Relaxed structures: Ca2NF

In Ca2NF, every N atom was replaced by P or As. Each began in the structure of Ca2NF, and the atoms and the lattice relaxed within its symmetry.

Ca2NF (P-3m1), unstable to distortion according to a learned potential, relaxed in r2SCAN (VASP):
{"group": "P-3m1", "cell": {"a": 3.451, "c": 6.084}, "sites": [["Ca", "2d", "1/3", "2/3", 0.7127], ["F", "1a", 0, 0, 0], ["N", "1b", 0, 0, 0.5]]}

Ca2NF (P-3m1), unstable to distortion according to a learned potential, relaxed in PBE+D3(BJ) (CP2K):
{"group": "P-3m1", "cell": {"a": 3.45, "c": 6.1}, "sites": [["Ca", "2d", "1/3", "2/3", 0.7126], ["F", "1a", 0, 0, 0], ["N", "1b", 0, 0, 0.5]]}

Ca2PF (P-3m1), unstable to distortion according to a learned potential, relaxed in r2SCAN (VASP):
{"group": "P-3m1", "cell": {"a": 3.96, "c": 6.641}, "sites": [["Ca", "2d", "1/3", "2/3", 0.7345], ["F", "1a", 0, 0, 0], ["P", "1b", 0, 0, 0.5]]}

Ca2PF (P-3m1), unstable to distortion according to a learned potential, relaxed in PBE (ABINIT):
{"group": "P-3m1", "cell": {"a": 3.967, "c": 6.699}, "sites": [["Ca", "2d", "1/3", "2/3", 0.7319], ["F", "1a", 0, 0, 0], ["P", "1b", 0, 0, 0.5]]}

Ca2PF (P-3m1), unstable to distortion according to a learned potential, relaxed in PBEsol (VASP):
{"group": "P-3m1", "cell": {"a": 3.911, "c": 6.583}, "sites": [["Ca", "2d", "1/3", "2/3", 0.7361], ["F", "1a", 0, 0, 0], ["P", "1b", 0, 0, 0.5]]}

Ca2PF (P-3m1), unstable to distortion according to a learned potential, relaxed in PBE+D3(BJ) (CP2K):
{"group": "P-3m1", "cell": {"a": 3.929, "c": 6.614}, "sites": [["Ca", "2d", "1/3", "2/3", 0.7358], ["F", "1a", 0, 0, 0], ["P", "1b", 0, 0, 0.5]]}

Ca2AsF (P-3m1), unstable to distortion according to a learned potential, relaxed in PBE (ABINIT):
{"group": "P-3m1", "cell": {"a": 4.055, "c": 6.798}, "sites": [["As", "1b", 0, 0, 0.5], ["Ca", "2d", "1/3", "2/3", 0.7364], ["F", "1a", 0, 0, 0]]}

Ca2AsF (P-3m1), unstable to distortion according to a learned potential, relaxed in PBEsol (VASP):
{"group": "P-3m1", "cell": {"a": 3.993, "c": 6.677}, "sites": [["As", "1b", 0, 0, 0.5], ["Ca", "2d", "1/3", "2/3", 0.7406], ["F", "1a", 0, 0, 0]]}

Ca2AsF (P-3m1), unstable to distortion according to a learned potential, relaxed in PBE+D3(BJ) (CP2K):
{"group": "P-3m1", "cell": {"a": 4.012, "c": 6.71}, "sites": [["As", "1b", 0, 0, 0.5], ["Ca", "2d", "1/3", "2/3", 0.7412], ["F", "1a", 0, 0, 0]]}
